Relaxed structures: I4/mcm Zr2Ni(211) on Im-3m Li(110)

3 cells of Zr2Ni(211) on 15 of Li(110), with [11-3] along [1-1-1]; the film is strained by +0.4% and −1.5% in the plane and +0.7% along its normal. The learned potential PET-MAD placed the film on the substrate, for up to three pairs of terminations. DFT then relaxed up to 6 Å on each side of the interface, with the rest of the substrate held and the rest of the film rigid, and the same atoms of each slab alone.

The interface (75 Li, 30 Ni and 60 Zr atoms), relaxed in r2SCAN+rVV10:
165
Lattice="-9.0254 0 0 2.0057 -14.1821 0 0 0 35.84" pbc="T T F"
Li -4.02 -14.165 6.627
Li -1.012 -14.165 6.627
Li 1.997 -14.165 6.627
Li -5.023 -11.329 6.627
Li -2.014 -11.329 6.627
Li 0.994 -11.329 6.627
Li -6.026 -8.492 6.627
Li -3.017 -8.492 6.627
Li -0.009 -8.492 6.627
Li -7.028 -5.656 6.627
Li -4.02 -5.656 6.627
Li -1.012 -5.656 6.627
Li -8.031 -2.82 6.627
Li -5.023 -2.82 6.627
Li -2.014 -2.82 6.627
Li -6.012 -12.761 8.988
Li -3.004 -12.761 8.988
Li 0.005 -12.761 8.988
Li -7.015 -9.924 8.988
Li -4.006 -9.924 8.988
Li -0.998 -9.924 8.988
Li -8.018 -7.088 8.988
Li -5.009 -7.088 8.988
Li -2.001 -7.088 8.988
Li -6.012 -4.251 8.988
Li -3.004 -4.251 8.988
Li 0.005 -4.251 8.988
Li -7.015 -1.415 8.988
Li -4.006 -1.415 8.988
Li -0.998 -1.415 8.988
Li -5.014 -11.346 11.403
Li -2.006 -11.346 11.403
Li 1.003 -11.346 11.403
Li -6.017 -8.509 11.403
Li -3.009 -8.509 11.403
Li 0 -8.509 11.403
Li -7.02 -5.673 11.403
Li -4.011 -5.673 11.403
Li -1.003 -5.673 11.403
Li -8.023 -2.836 11.403
Li -5.014 -2.836 11.403
Li -2.006 -2.836 11.403
Li -6.017 0 11.403
Li -3.008 0 11.403
Li 0 0 11.403
Li -6.103 -12.61 13.523
Li 0.052 -12.553 13.635
Li -1.92 -7.106 13.589
Li -4.972 -7.18 13.651
Li -6.637 -1.611 13.737
Li -1.478 -10.056 13.8
Li -7.525 -9.863 13.76
Li -8.044 -6.853 13.779
Li -6.107 -4.454 13.8
Li -2.951 -12.923 13.851
Li -3.655 -1.496 13.879
Li -4.598 -10.085 13.998
Li -0.605 -0.995 14.042
Li -3.017 -4.431 14.199
Li -0.13 -4.073 14.245
Li -5.235 -13.849 15.616
Li -3.055 -8.594 15.659
Li -0.116 -8.454 15.927
Li -6.503 -8.302 15.923
Li -0.484 -13.471 16.019
Li -4.964 -3.417 16.117
Li -1.293 -6.13 16.225
Li -3.496 -11.498 16.33
Li -6.556 -11.443 16.274
Li -4.264 -6.369 16.276
Li -7.993 -2.212 16.377
Li -1.851 -2.2 16.355
Li -7.151 -5.514 16.634
Li -0.472 -10.805 16.688
Li -4.75 -0.744 16.748
Ni -2.83 -4.482 17.119
Ni -0.316 -0.012 17.123
Ni -4.899 -9.5 17.169
Ni -7.316 -9.725 18.133
Ni -5.023 -4.979 18.227
Ni -2.604 -0.327 18.25
Zr -2.667 -9.081 18.514
Zr -0.408 -4.299 18.481
Zr -5.089 -13.787 18.563
Zr 1.022 -12.343 18.844
Zr -5.657 -7.597 18.812
Zr 0.289 -7.632 18.799
Zr -2.06 -12.429 18.886
Zr -6.438 -2.92 18.876
Zr -3.36 -2.819 18.9
Zr -2.698 -6.125 19.201
Zr -5.045 -10.883 19.297
Ni -0.534 -10.215 19.312
Ni -7.256 -5.466 19.347
Zr -0.359 -1.444 19.285
Ni -4.919 -0.742 19.391
Ni -2.765 -10.513 20.69
Ni -0.446 -5.79 20.67
Ni -7.123 -1.073 20.722
Zr -7.281 -9.725 20.937
Zr -4.935 -5.031 20.962
Zr -2.584 -0.287 20.995
Zr -4.232 -8.286 21.339
Zr -3.539 -13.065 21.424
Zr -6.576 -13.016 21.368
Zr -1.186 -8.323 21.372
Zr -7.892 -3.638 21.407
Zr -1.888 -3.592 21.363
Zr -7.221 -6.887 21.744
Zr -0.527 -11.602 21.755
Zr -4.883 -2.169 21.777
Ni -5.014 -10.843 22.021
Ni -2.668 -6.142 21.997
Ni -0.331 -1.411 22.034
Ni -7.258 -11.224 23.275
Ni -4.918 -6.496 23.275
Ni -2.578 -1.769 23.275
Zr -2.735 -10.473 23.498
Zr -0.395 -5.746 23.498
Zr -7.08 -1.019 23.498
Zr -2.052 -13.768 23.89
Zr 0.989 -13.771 23.933
Zr -5.696 -9.044 23.933
Zr 0.288 -9.041 23.89
Zr -6.398 -4.314 23.89
Zr -3.356 -4.317 23.933
Zr -5.012 -12.329 24.354
Zr -2.672 -7.601 24.354
Zr -0.332 -2.874 24.354
Ni -0.471 -11.589 24.539
Ni -7.156 -6.862 24.539
Ni -4.816 -2.134 24.539
Ni -2.716 -11.945 25.798
Ni -0.376 -7.218 25.798
Ni -7.061 -2.49 25.798
Zr -7.23 -11.167 26.072
Zr -4.89 -6.44 26.072
Zr -2.551 -1.712 26.072
Zr -4.167 -9.731 26.431
Zr -1.827 -5.004 26.431
Zr -8.513 -0.277 26.431
Zr -1.118 -9.81 26.551
Zr -7.804 -5.083 26.551
Zr -5.464 -0.356 26.551
Zr -0.495 -13.059 26.914
Zr -7.181 -8.331 26.914
Zr -4.841 -3.604 26.914
Ni -4.911 -12.253 27.111
Ni -2.571 -7.525 27.111
Ni -0.231 -2.798 27.111
Ni -7.043 -12.581 28.388
Ni -4.703 -7.854 28.388
Ni -2.363 -3.126 28.388
Zr -2.71 -11.858 28.497
Zr -0.37 -7.13 28.497
Zr -7.055 -2.403 28.497
Zr 0.348 -10.693 28.906
Zr -5.61 -10.291 28.933
Zr -6.337 -5.965 28.906
Zr -3.27 -5.564 28.933
Zr -3.997 -1.238 28.906
Zr -0.93 -0.836 28.933
Zr -4.978 -13.775 29.262
Zr -2.638 -9.048 29.262
Zr -0.298 -4.321 29.262

The strained slab of I4/mcm Zr2Ni(211) alone (30 Ni and 60 Zr atoms), relaxed in r2SCAN+rVV10:
90
Lattice="-9.0254 0 0 2.0057 -14.1821 0 0 0 25.6" pbc="T T F"
Ni -5.12 -9.601 6.851
Ni -2.78 -4.874 6.851
Ni -0.44 -0.146 6.851
Ni -7.298 -9.712 7.846
Ni -4.959 -4.985 7.846
Ni -2.619 -0.258 7.846
Zr -5.08 -13.743 8.023
Zr -2.74 -9.016 8.023
Zr -0.4 -4.289 8.023
Zr -2.038 -12.275 8.36
Zr 1.079 -12.309 8.39
Zr -5.606 -7.581 8.39
Zr 0.301 -7.547 8.36
Zr -3.266 -2.854 8.39
Zr -6.384 -2.82 8.36
Zr -4.998 -10.907 8.912
Ni -0.524 -10.144 8.866
Zr -2.659 -6.179 8.912
Ni -7.209 -5.417 8.866
Zr -0.319 -1.452 8.912
Ni -4.869 -0.69 8.866
Ni -2.724 -10.492 10.215
Ni -0.384 -5.764 10.215
Ni -7.07 -1.037 10.215
Zr -7.262 -9.702 10.477
Zr -4.922 -4.975 10.477
Zr -2.582 -0.247 10.477
Zr -3.493 -13.054 10.909
Zr -6.554 -13.017 10.911
Zr -4.214 -8.289 10.911
Zr -1.153 -8.327 10.909
Zr -7.839 -3.6 10.909
Zr -1.874 -3.562 10.911
Zr -0.485 -11.588 11.285
Zr -7.171 -6.861 11.285
Zr -4.831 -2.134 11.285
Ni -4.965 -10.858 11.594
Ni -2.626 -6.13 11.594
Ni -0.286 -1.403 11.594
Ni -7.22 -11.21 12.814
Ni -4.88 -6.483 12.814
Ni -2.54 -1.755 12.814
Zr -2.697 -10.46 13.038
Zr -0.357 -5.733 13.038
Zr -7.042 -1.005 13.038
Zr -2.014 -13.755 13.429
Zr 0.326 -9.028 13.429
Zr -6.36 -4.3 13.429
Zr 1.027 -13.758 13.473
Zr -5.658 -9.031 13.473
Zr -3.318 -4.303 13.473
Zr -4.974 -12.315 13.893
Zr -2.634 -7.588 13.893
Zr -0.294 -2.861 13.893
Ni -0.433 -11.576 14.078
Ni -7.118 -6.848 14.078
Ni -4.778 -2.121 14.078
Ni -2.677 -11.932 15.337
Ni -0.338 -7.204 15.337
Ni -7.023 -2.477 15.337
Zr -7.192 -11.154 15.612
Zr -4.852 -6.426 15.612
Zr -2.513 -1.699 15.612
Zr -4.129 -9.718 15.97
Zr -1.789 -4.99 15.97
Zr -8.475 -0.263 15.97
Zr -1.08 -9.797 16.09
Zr -7.765 -5.07 16.09
Zr -5.426 -0.342 16.09
Zr -0.457 -13.045 16.453
Zr -7.143 -8.318 16.453
Zr -4.803 -3.59 16.453
Ni -4.872 -12.239 16.651
Ni -2.533 -7.512 16.651
Ni -0.193 -2.785 16.651
Ni -7.005 -12.568 17.927
Ni -4.665 -7.84 17.927
Ni -2.325 -3.113 17.927
Zr -2.672 -11.844 18.036
Zr -0.332 -7.117 18.036
Zr -7.017 -2.39 18.036
Zr 0.386 -10.679 18.445
Zr -6.299 -5.952 18.445
Zr -3.959 -1.224 18.445
Zr -5.571 -10.277 18.472
Zr -3.231 -5.55 18.472
Zr -0.892 -0.823 18.472
Zr -4.939 -13.762 18.802
Zr -2.6 -9.035 18.802
Zr -0.26 -4.307 18.802

The interface (75 Li, 30 Ni and 60 Zr atoms), relaxed in r2SCAN+rVV10:
165
Lattice="-9.0254 0 0 2.0057 -14.1821 0 0 0 35.84" pbc="T T F"
Li -4.02 -14.165 6.512
Li -1.012 -14.165 6.512
Li 1.997 -14.165 6.512
Li -5.023 -11.329 6.512
Li -2.014 -11.329 6.512
Li 0.994 -11.329 6.512
Li -6.026 -8.492 6.512
Li -3.017 -8.492 6.512
Li -0.009 -8.492 6.512
Li -7.028 -5.656 6.512
Li -4.02 -5.656 6.512
Li -1.012 -5.656 6.512
Li -8.031 -2.82 6.512
Li -5.023 -2.82 6.512
Li -2.014 -2.82 6.512
Li -6.012 -12.761 8.872
Li -3.004 -12.761 8.872
Li 0.005 -12.761 8.872
Li -7.015 -9.924 8.872
Li -4.006 -9.924 8.872
Li -0.998 -9.924 8.872
Li -8.018 -7.088 8.872
Li -5.009 -7.088 8.872
Li -2.001 -7.088 8.872
Li -6.012 -4.251 8.872
Li -3.004 -4.251 8.872
Li 0.005 -4.251 8.872
Li -7.015 -1.415 8.872
Li -4.006 -1.415 8.872
Li -0.998 -1.415 8.872
Li -5.014 -11.346 11.288
Li -2.006 -11.346 11.288
Li 1.003 -11.346 11.288
Li -6.017 -8.509 11.288
Li -3.009 -8.509 11.288
Li 0 -8.509 11.288
Li -7.02 -5.673 11.288
Li -4.011 -5.673 11.288
Li -1.003 -5.673 11.288
Li -8.023 -2.836 11.288
Li -5.014 -2.836 11.288
Li -2.006 -2.836 11.288
Li -6.017 0 11.288
Li -3.008 0 11.288
Li 0 0 11.288
Li -4.034 -1.433 13.444
Li -6.264 -12.81 13.62
Li -1.035 -9.882 13.573
Li 0.071 -4.277 13.569
Li -1.083 -1.298 13.639
Li -0.202 -12.704 13.743
Li -4.847 -7.101 13.702
Li -1.771 -6.982 13.659
Li -5.955 -4.285 13.678
Li -2.961 -4.282 13.682
Li -7.096 -1.465 13.721
Li -3.15 -12.871 13.787
Li -4 -9.997 13.753
Li -6.988 -9.907 13.846
Li -7.848 -7.16 13.836
Li -4.525 -2.725 15.827
Li -3.134 -7.909 15.931
Li -1.323 -2.911 15.884
Li -5.192 -12.126 16.045
Li -3.329 -0.196 15.985
Li 0.705 -11.228 16.108
Li -2.273 -11.007 16.159
Li -0.507 -8.669 16.188
Li -6.118 -6.007 16.213
Li -0.093 -5.769 16.174
Li -7.53 -3.39 16.15
Li -6.228 -0.528 16.28
Li -0.37 -0.031 16.494
Li -5.421 -9.378 16.552
Li -3.032 -5.097 16.584
Ni -3.177 -9.033 18.112
Ni -0.883 -4.192 18.1
Ni -5.521 -13.643 18.2
Zr -0.823 -12.885 18.538
Zr -7.55 -8.155 18.474
Zr -5.253 -3.533 18.557
Zr -3.853 -11.532 18.749
Zr -1.52 -6.827 18.711
Zr -2.305 -2.099 18.657
Zr -8.226 -2.048 18.701
Zr -6.901 -11.539 18.765
Zr -4.566 -6.883 18.76
Zr -0.822 -10.044 19.096
Zr -7.572 -5.305 19.081
Zr -5.175 -0.608 19.115
Ni 1.256 -14.145 19.26
Ni -5.417 -9.401 19.254
Ni -3.074 -4.685 19.25
Ni -7.617 -9.702 20.607
Ni -5.295 -5.01 20.626
Ni -2.943 -0.275 20.605
Zr -3.08 -8.968 20.837
Zr -0.755 -4.233 20.823
Zr -5.444 -13.7 20.856
Zr -2.395 -12.223 21.239
Zr -0.065 -7.487 21.216
Zr -6.784 -2.765 21.221
Zr 0.649 -12.246 21.314
Zr -6.049 -7.533 21.298
Zr -3.714 -2.803 21.294
Zr -3.028 -6.08 21.645
Zr -0.71 -1.354 21.632
Zr -5.365 -10.811 21.655
Ni -0.836 -10.041 21.895
Ni -7.535 -5.321 21.895
Ni -5.186 -0.599 21.883
Ni -3.087 -10.419 23.177
Ni -0.749 -5.692 23.172
Ni -7.434 -0.969 23.175
Zr -7.581 -9.671 23.388
Zr -5.241 -4.944 23.388
Zr -2.901 -0.217 23.388
Zr -6.899 -12.966 23.779
Zr -3.857 -12.969 23.823
Zr -4.559 -8.239 23.779
Zr -1.517 -8.242 23.823
Zr -8.203 -3.514 23.823
Zr -2.219 -3.512 23.779
Zr -0.839 -11.533 24.214
Zr -7.524 -6.805 24.214
Zr -5.184 -2.078 24.214
Ni -5.336 -10.785 24.436
Ni -2.996 -6.058 24.436
Ni -0.656 -1.33 24.436
Ni 1.445 -11.149 25.702
Ni -5.24 -6.422 25.702
Ni -2.9 -1.695 25.702
Zr -3.058 -10.385 25.958
Zr -0.718 -5.658 25.958
Zr -7.403 -0.931 25.958
Zr -2.338 -13.664 26.327
Zr 0.002 -8.937 26.327
Zr -6.683 -4.209 26.327
Zr 0.684 -13.714 26.421
Zr -6.001 -8.987 26.421
Zr -3.661 -4.259 26.421
Zr -5.328 -12.248 26.809
Zr -2.988 -7.521 26.809
Zr -0.648 -2.794 26.809
Ni -0.789 -11.476 27.009
Ni -7.475 -6.749 27.009
Ni -5.135 -2.022 27.009
Ni -2.967 -11.785 28.345
Ni -0.627 -7.058 28.345
Ni -7.313 -2.33 28.345
Zr 1.477 -11.087 28.445
Zr -5.208 -6.36 28.445
Zr -2.869 -1.633 28.445
Zr -1.44 -9.642 28.837
Zr -8.126 -4.915 28.837
Zr -5.786 -0.188 28.837
Zr -4.546 -9.667 28.857
Zr -2.206 -4.94 28.857
Zr -8.892 -0.212 28.857
Zr -0.864 -12.963 29.179
Zr -7.55 -8.236 29.179
Zr -5.21 -3.508 29.179
Ni -5.26 -12.248 29.374
Ni -2.92 -7.521 29.374
Ni -0.58 -2.793 29.374

The strained slab of I4/mcm Zr2Ni(211) alone (30 Ni and 60 Zr atoms), relaxed in r2SCAN+rVV10:
90
Lattice="-9.0254 0 0 2.0057 -14.1821 0 0 0 25.6" pbc="T T F"
Ni -5.455 -13.677 7.239
Ni -3.114 -8.949 7.239
Ni -0.774 -4.222 7.239
Zr -0.825 -12.906 7.453
Zr -7.509 -8.179 7.454
Zr -5.17 -3.451 7.454
Zr -6.908 -11.524 7.75
Zr -2.228 -2.069 7.748
Zr -3.838 -11.524 7.789
Zr -4.568 -6.796 7.75
Zr -1.498 -6.797 7.789
Zr -8.184 -2.07 7.789
Zr -0.782 -10.093 8.236
Zr -7.467 -5.365 8.237
Zr -5.128 -0.638 8.234
Ni 1.271 -14.122 8.252
Ni -5.414 -9.395 8.252
Ni -3.074 -4.667 8.252
Ni -7.578 -9.711 9.604
Ni -5.238 -4.984 9.604
Ni -2.899 -0.257 9.603
Zr -5.421 -13.69 9.794
Zr -3.081 -8.963 9.794
Zr -0.742 -4.235 9.793
Zr -2.361 -12.213 10.217
Zr -0.021 -7.485 10.217
Zr -6.707 -2.757 10.217
Zr 0.669 -12.265 10.281
Zr -6.016 -7.537 10.281
Zr -3.676 -2.81 10.28
Zr -5.337 -10.829 10.646
Zr -2.997 -6.102 10.646
Zr -0.658 -1.374 10.646
Ni -0.8 -10.038 10.921
Ni -7.485 -5.309 10.921
Ni -5.145 -0.583 10.921
Ni -3.059 -10.404 12.183
Ni -0.72 -5.675 12.183
Ni -7.405 -0.948 12.183
Zr -7.548 -9.654 12.387
Zr -5.208 -4.926 12.387
Zr -2.868 -0.199 12.387
Zr -3.824 -12.952 12.822
Zr -6.866 -12.949 12.778
Zr -4.526 -8.221 12.778
Zr -1.484 -8.224 12.822
Zr -8.17 -3.497 12.822
Zr -2.186 -3.494 12.778
Zr -0.805 -11.515 13.212
Zr -7.491 -6.788 13.212
Zr -5.151 -2.06 13.212
Ni -5.303 -10.767 13.434
Ni -2.963 -6.04 13.434
Ni -0.623 -1.313 13.434
Ni 1.479 -11.132 14.701
Ni -5.207 -6.404 14.701
Ni -2.867 -1.677 14.701
Zr -3.024 -10.368 14.956
Zr -0.685 -5.64 14.956
Zr -7.37 -0.913 14.956
Zr -2.305 -13.646 15.325
Zr 0.035 -8.919 15.325
Zr -6.65 -4.191 15.325
Zr 0.718 -13.696 15.419
Zr -5.968 -8.969 15.419
Zr -3.628 -4.242 15.419
Zr -5.295 -12.231 15.808
Zr -2.955 -7.503 15.808
Zr -0.615 -2.776 15.808
Ni -0.756 -11.459 16.008
Ni -7.442 -6.731 16.008
Ni -5.102 -2.004 16.008
Ni -2.934 -11.767 17.343
Ni -0.594 -7.04 17.343
Ni -7.279 -2.313 17.343
Zr 1.51 -11.07 17.444
Zr -5.175 -6.342 17.444
Zr -2.835 -1.615 17.444
Zr -1.407 -9.625 17.835
Zr -8.093 -4.897 17.835
Zr -5.753 -0.17 17.835
Zr -4.513 -9.649 17.855
Zr -2.173 -4.922 17.855
Zr -8.858 -0.195 17.855
Zr -0.831 -12.945 18.177
Zr -7.516 -8.218 18.177
Zr -5.176 -3.491 18.177
Ni -5.227 -12.23 18.372
Ni -2.887 -7.503 18.372
Ni -0.547 -2.776 18.372

The interface (75 Li, 30 Ni and 60 Zr atoms), relaxed in r2SCAN+rVV10:
165
Lattice="-9.0254 0 0 2.0057 -14.1821 0 0 0 38.4" pbc="T T F"
Li -4.02 -14.165 7.376
Li -1.012 -14.165 7.376
Li 1.997 -14.165 7.376
Li -5.023 -11.329 7.376
Li -2.014 -11.329 7.376
Li 0.994 -11.329 7.376
Li -6.026 -8.492 7.376
Li -3.017 -8.492 7.376
Li -0.009 -8.492 7.376
Li -7.028 -5.656 7.376
Li -4.02 -5.656 7.376
Li -1.012 -5.656 7.376
Li -8.031 -2.82 7.376
Li -5.023 -2.82 7.376
Li -2.014 -2.82 7.376
Li -6.012 -12.761 9.736
Li -3.004 -12.761 9.736
Li 0.005 -12.761 9.736
Li -7.015 -9.924 9.736
Li -4.006 -9.924 9.736
Li -0.998 -9.924 9.736
Li -8.018 -7.088 9.736
Li -5.009 -7.088 9.736
Li -2.001 -7.088 9.736
Li -6.012 -4.251 9.736
Li -3.004 -4.251 9.736
Li 0.005 -4.251 9.736
Li -7.015 -1.415 9.736
Li -4.006 -1.415 9.736
Li -0.998 -1.415 9.736
Li -5.014 -11.346 12.152
Li -2.006 -11.346 12.152
Li 1.003 -11.346 12.152
Li -6.017 -8.509 12.152
Li -3.009 -8.509 12.152
Li 0 -8.509 12.152
Li -7.02 -5.673 12.152
Li -4.011 -5.673 12.152
Li -1.003 -5.673 12.152
Li -8.023 -2.836 12.152
Li -5.014 -2.836 12.152
Li -2.006 -2.836 12.152
Li -6.017 0 12.152
Li -3.008 0 12.152
Li 0 0 12.152
Li -6.034 -12.657 14.293
Li -4.934 -7.184 14.289
Li -7.486 -9.766 14.361
Li 0.035 -12.54 14.513
Li -1.893 -7.195 14.466
Li -7.938 -6.811 14.543
Li -3.702 -1.548 14.537
Li -6.73 -1.422 14.528
Li -2.937 -4.53 14.647
Li -4.623 -10.107 14.702
Li -1.617 -10.147 14.666
Li -6.08 -4.34 14.651
Li -0.712 -1.119 14.697
Li -3.047 -13.036 14.773
Li -0.035 -4.071 14.845
Li -0.122 -8.578 16.479
Li -3.294 -8.499 16.636
Li -5.862 -13.675 16.742
Li -6.342 -8.266 16.652
Li -0.629 -13.881 16.796
Li -4.531 -6.084 16.834
Li -4.545 -3.277 16.754
Li -7.251 -11.265 16.853
Li -1.815 -2.651 16.951
Li -3.516 -11.499 17.127
Li -1.117 -6.056 17.127
Li -7.743 -2.297 17.066
Li -7.352 -5.558 17.509
Li -5.259 -0.792 17.662
Li -0.992 -10.63 17.858
Zr -5.293 -9.717 19.046
Zr -3.015 -4.862 19.116
Zr -0.658 -0.298 19.082
Zr -2.256 -8.286 19.363
Zr 0.797 -8.133 19.368
Zr 0.004 -3.646 19.398
Zr -5.951 -3.477 19.432
Zr -4.653 -13.058 19.469
Zr -1.617 -12.944 19.51
Zr 1.426 -11.551 19.829
Zr -5.211 -6.824 19.768
Zr -2.971 -2.053 19.753
Ni -7.524 -1.401 19.815
Ni -3.163 -10.839 19.87
Ni -0.85 -6.1 19.89
Ni -5.364 -11.165 21.23
Ni -3.022 -6.445 21.227
Ni -0.687 -1.741 21.22
Zr -0.8 -10.374 21.437
Zr -7.48 -5.666 21.445
Zr -5.151 -0.938 21.471
Zr -6.807 -8.913 21.809
Zr -6.123 -13.727 21.915
Zr -0.129 -13.666 21.85
Zr -3.749 -8.988 21.883
Zr -1.436 -4.253 21.916
Zr -4.48 -4.19 21.854
Zr -7.437 -2.801 22.248
Zr -3.082 -12.256 22.289
Zr -0.732 -7.525 22.253
Ni 1.436 -11.479 22.513
Ni -5.242 -6.766 22.511
Ni -2.91 -2.037 22.525
Ni -0.806 -11.846 23.803
Ni -7.49 -7.128 23.794
Ni -5.157 -2.399 23.805
Zr -5.312 -11.091 23.975
Zr -2.964 -6.377 23.974
Zr -0.62 -1.641 23.982
Zr -2.282 -9.671 24.39
Zr 0.76 -9.674 24.434
Zr -5.926 -4.947 24.434
Zr 0.058 -4.944 24.39
Zr -6.627 -0.217 24.39
Zr -3.586 -0.22 24.434
Zr 1.439 -12.965 24.824
Zr -5.247 -8.238 24.824
Zr -2.907 -3.51 24.824
Ni -3.059 -12.217 25.047
Ni -0.719 -7.49 25.047
Ni -7.404 -2.763 25.047
Ni -5.304 -12.573 26.294
Ni -2.964 -7.846 26.294
Ni -0.624 -3.118 26.294
Zr -0.767 -11.825 26.585
Zr -7.453 -7.098 26.585
Zr -5.113 -2.371 26.585
Zr -6.761 -10.36 26.953
Zr -3.724 -10.406 26.992
Zr -1.384 -5.679 26.992
Zr -4.421 -5.633 26.953
Zr -8.07 -0.951 26.992
Zr -2.081 -0.906 26.953
Zr -3.022 -13.71 27.389
Zr -0.682 -8.983 27.389
Zr -7.368 -4.255 27.389
Ni 1.477 -12.909 27.657
Ni -5.208 -8.181 27.657
Ni -2.868 -3.454 27.657
Ni -0.73 -13.254 28.997
Zr -5.263 -12.53 28.997
Ni -7.416 -8.527 28.997
Zr -2.923 -7.802 28.997
Ni -5.076 -3.8 28.997
Zr -0.583 -3.075 28.997
Zr -2.335 -11.074 29.511
Zr 0.797 -11.093 29.471
Zr -5.889 -6.366 29.471
Zr 0.005 -6.346 29.511
Zr -6.681 -1.619 29.511
Zr -3.549 -1.638 29.471
Zr -5.191 -9.639 29.848
Zr -2.852 -4.911 29.848
Zr -0.512 -0.184 29.848
Ni -2.979 -13.682 30.027
Ni -0.639 -8.954 30.027
Ni -7.324 -4.227 30.027
Ni -5.175 -13.854 31.075
Ni -2.835 -9.127 31.075
Ni -0.495 -4.4 31.075

The strained slab of I4/mcm Zr2Ni(211) alone (30 Ni and 60 Zr atoms), relaxed in r2SCAN+rVV10:
90
Lattice="-9.0254 0 0 2.0057 -14.1821 0 0 0 25.6" pbc="T T F"
Zr -5.233 -9.65 6.819
Zr -2.893 -4.924 6.82
Zr -0.552 -0.198 6.82
Zr -4.614 -13.072 7.136
Zr -2.276 -8.344 7.136
Zr 0.065 -3.617 7.136
Zr -1.554 -12.746 7.205
Zr 0.785 -8.019 7.205
Zr -5.899 -3.291 7.204
Zr 1.503 -11.548 7.588
Zr -5.184 -6.82 7.585
Zr -2.843 -2.093 7.586
Ni -3.18 -10.828 7.66
Ni -0.84 -6.101 7.659
Ni -7.524 -1.373 7.66
Ni -5.327 -11.196 8.932
Ni -2.987 -6.469 8.932
Ni -0.647 -1.742 8.932
Zr -0.767 -10.375 9.177
Zr -7.452 -5.647 9.177
Zr -5.111 -0.92 9.177
Zr -0.093 -13.635 9.535
Zr -6.779 -8.907 9.536
Zr -4.439 -4.18 9.536
Zr -6.087 -13.725 9.646
Zr -3.747 -8.997 9.645
Zr -1.407 -4.27 9.645
Zr -3.056 -12.267 9.995
Zr -0.717 -7.54 9.994
Zr -7.402 -2.813 9.994
Ni 1.482 -11.477 10.257
Ni -5.203 -6.749 10.257
Ni -2.863 -2.022 10.257
Ni -0.765 -11.839 11.539
Ni -7.451 -7.112 11.539
Ni -5.111 -2.384 11.539
Zr -5.268 -11.083 11.706
Zr -2.928 -6.356 11.706
Zr -0.588 -1.628 11.706
Zr -2.237 -9.665 12.12
Zr 0.103 -4.937 12.12
Zr -6.583 -0.21 12.12
Zr 0.804 -9.668 12.164
Zr -5.881 -4.94 12.164
Zr -3.541 -0.213 12.164
Zr 1.483 -12.959 12.554
Zr -5.202 -8.231 12.554
Zr -2.862 -3.504 12.554
Ni -3.014 -12.211 12.777
Ni -0.674 -7.483 12.777
Ni -7.36 -2.756 12.777
Ni -5.26 -12.566 14.024
Ni -2.92 -7.839 14.024
Ni -0.58 -3.112 14.024
Zr -0.723 -11.819 14.315
Zr -7.408 -7.091 14.315
Zr -5.068 -2.364 14.315
Zr -6.716 -10.354 14.683
Zr -3.68 -10.4 14.722
Zr -1.34 -5.672 14.722
Zr -4.376 -5.627 14.683
Zr -8.025 -0.945 14.722
Zr -2.037 -0.899 14.683
Zr -2.978 -13.703 15.119
Zr -0.638 -8.976 15.119
Zr -7.324 -4.249 15.119
Ni 1.522 -12.902 15.387
Ni -5.164 -8.175 15.387
Ni -2.824 -3.448 15.387
Ni -0.686 -13.248 16.727
Zr -5.219 -12.523 16.727
Ni -7.371 -8.521 16.727
Zr -2.879 -7.796 16.727
Ni -5.031 -3.793 16.727
Zr -0.539 -3.068 16.727
Zr -2.291 -11.067 17.241
Zr 0.841 -11.086 17.201
Zr -5.845 -6.359 17.201
Zr 0.049 -6.34 17.241
Zr -6.637 -1.612 17.241
Zr -3.505 -1.632 17.201
Zr -5.147 -9.632 17.578
Zr -2.807 -4.905 17.578
Zr -0.467 -0.177 17.578
Ni -2.935 -13.675 17.757
Ni -0.595 -8.948 17.757
Ni -7.28 -4.22 17.757
Ni -5.131 -13.848 18.805
Ni -2.791 -9.12 18.805
Ni -0.451 -4.393 18.805
